Relaxed point defects in AuY3O6 (P-1)

Each is one defect in a periodic cell, named by the atoms that it adds and removes. Nearby atoms may have rearranged, and its site needn't be the most stable one. Unless it was free, the lattice is the bulk crystal's, which may come from another functional.

One O vacancy (Au6O35Y18), relaxed in r2SCAN:
59
Lattice="5.0838 5.5572 -6.7933 -5.2774 5.5017 6.8117 -5.0942 16.4644 20.5219" pbc="T T T"
O 4.244 6.673 -5.359
O 2.52 6.99 -3.19
Y 2.439 8.508 -1.602
O 0.6 7.247 -0.764
O 0.73 1.741 -0.707
Au -0.192 11.055 0.028
Au 3.306 11.199 0.293
O -0.926 6.619 1.479
Y 0.846 8.088 1.66
O 0.696 9.576 3.282
Y -1.003 11.045 3.417
Y -0.907 5.491 3.515
O 0.931 12.427 3.457
O -2.671 6.952 3.63
Y -2.751 8.449 5.23
Y 0.72 13.941 5.186
O -1.058 15.249 5.306
O -0.99 9.942 5.405
O -0.989 7.293 6.204
O -1.095 12.72 6.15
Au -1.805 10.999 6.875
O -2.532 9.212 7.604
O -2.66 14.98 7.954
O -2.621 12.145 8.294
O 0.906 17.633 8.348
Y -4.381 8.174 8.388
Y -0.815 13.625 8.464
O -4.373 9.616 9.992
O -0.813 15.085 10.132
Y -2.687 16.342 10.105
Y -2.59 11.014 10.26
O -1.017 17.922 10.358
O -4.381 12.406 10.476
Y -4.48 13.922 12.081
Y -1.004 19.422 12.057
O -2.686 15.425 12.16
O -2.667 12.713 12.95
O -2.757 18.259 12.984
Au -3.402 10.968 13.668
Au -3.48 16.517 13.654
O -4.204 14.768 14.366
O -4.312 20.283 14.389
O -4.288 17.592 15.133
Y -5.933 13.627 15.242
Y -2.526 19.09 15.312
O -6.059 15.095 16.888
O -2.617 20.627 16.925
Y -4.287 16.52 17.137
Y -4.388 22.052 17.16
O -6.079 17.92 17.278
Y -6.159 19.415 18.903
O -7.874 15.364 19.018
O -4.362 20.887 19.114
Au -5.213 22.002 20.534
O -5.961 20.27 21.244
O -6.02 25.781 21.249
Y -7.711 19.06 22.115
O -7.837 20.587 23.709
O -9.558 20.849 25.903
